Relaxed point defects in KCuSe4 (P212121)

Each is one defect in a periodic cell, named by the atoms that it adds and removes. Nearby atoms may have rearranged, and its site needn't be the most stable one. Unless it was free, the lattice is the bulk crystal's, which may come from another functional.

Se in place of one Cu atom (Cu7K8Se33, charge -3), loosely relaxed in r2SCAN+rVV10:
48
Lattice="5.489 -8.6113 0 -5.489 -8.6113 0 0 0 -12.7569" pbc="T T T"
Se -0.478 -15.443 -12.635
Se -2.005 -9.409 -11.852
Cu 0.372 -7.213 -11.855
Se 3.48 -9.706 -11.718
Se 1.051 -9.621 -11.432
Se -4.177 -10.108 -11.306
Se -3.317 -5.99 -11.302
Se 1.689 -5.475 -10.85
K -0.987 -3.928 -10.81
K -0.831 -12.51 -10.669
Se 4.136 -7.751 -10.572
Se -1.677 -7.443 -10.43
Se 1.932 -3.193 -8.844
Se 1.888 -11.681 -8.691
K 1.309 -7.885 -8.569
K -4.338 -8.149 -8.534
Se -1.919 -10.168 -7.742
Se 3.55 -10.242 -7.676
Se -0.856 -5.369 -7.716
Se -0.838 -13.994 -7.594
Cu -0.083 -3.103 -7.355
Cu -0.127 -11.662 -7.326
Se -3.189 -5.079 -7.346
Se 2.316 -4.966 -7.176
Cu -2.881 -9.867 -5.567
Se -0.449 -16.487 -5.461
Cu 2.613 -9.873 -5.481
Se -0.432 -7.83 -5.507
Se 0.824 -2.759 -5.153
Se 0.745 -11.308 -5.103
Se -3.604 -7.605 -5.026
Se 1.885 -7.621 -4.999
K -2.106 -4.608 -4.339
Se -0.902 -9.825 -4.162
K -1.737 -13.529 -4.077
Se 4.652 -9.885 -4.104
Se 0.46 -5.448 -2.685
Se 1.004 -14.213 -2.322
K 1.532 -9.351 -2.025
K -4.02 -8.846 -1.747
Se -1.785 -11.673 -1.341
Se -0.728 -7.004 -1.282
Se 3.149 -6.783 -1.297
Se -1.991 -3.242 -1.286
Se 0.497 -3.555 -1.25
Se 0.545 -12.266 -0.976
Cu -2.58 -5.589 -0.806
Cu 2.438 -4.736 -0.178

Se in place of one Cu atom (Cu7K8Se33, charge -2, atomic moments summing to 0.7 μB), loosely relaxed in r2SCAN+rVV10:
48
Lattice="5.489 -8.6113 0 -5.489 -8.6113 0 0 0 -12.7569" pbc="T T T"
Cu 0.334 -7.339 -11.875
Se 3.407 -9.646 -11.79
Se -2.082 -9.435 -11.82
Se 1.006 -9.674 -11.401
Se -4.291 -10.07 -11.302
Se -3.319 -5.956 -11.285
Se 1.794 -5.711 -10.992
K -0.905 -3.93 -10.775
K -0.877 -12.514 -10.681
Se 4.095 -7.62 -10.723
Se -1.729 -7.455 -10.416
Se 1.911 -11.681 -8.672
Se 1.945 -3.12 -8.672
K -4.444 -8.131 -8.549
K 1.242 -7.958 -8.509
Se -1.952 -10.192 -7.688
Se 3.545 -10.219 -7.651
Se -0.821 -5.336 -7.697
Se -0.833 -13.971 -7.625
Cu -0.114 -11.655 -7.3
Se -3.169 -5.073 -7.338
Cu -0.101 -3.066 -7.263
Se 2.329 -5.004 -7.152
Se -0.462 -16.454 -5.455
Cu -2.909 -9.849 -5.491
Cu 2.601 -9.823 -5.466
Se -0.461 -7.816 -5.507
Se 0.746 -11.269 -5.087
Se 0.783 -2.712 -5.058
Se -3.611 -7.563 -5.045
Se 1.853 -7.578 -5.01
K -2.074 -4.559 -4.325
K -1.702 -13.459 -4.121
Se -0.914 -9.8 -4.141
Se 4.623 -9.806 -4.053
Se 0.464 -5.45 -2.632
Se 1.032 -14.205 -2.288
K 1.516 -9.363 -2.022
K -3.871 -8.938 -1.865
Se 3.257 -6.844 -1.523
Se -1.763 -11.699 -1.319
Se -0.742 -7.034 -1.281
Se 0.52 -3.574 -1.177
Se -1.977 -3.235 -1.226
Se 0.577 -12.268 -0.937
Cu -2.554 -5.587 -0.785
Cu 2.498 -4.873 -0.301
Se -0.372 -15.474 -0.122
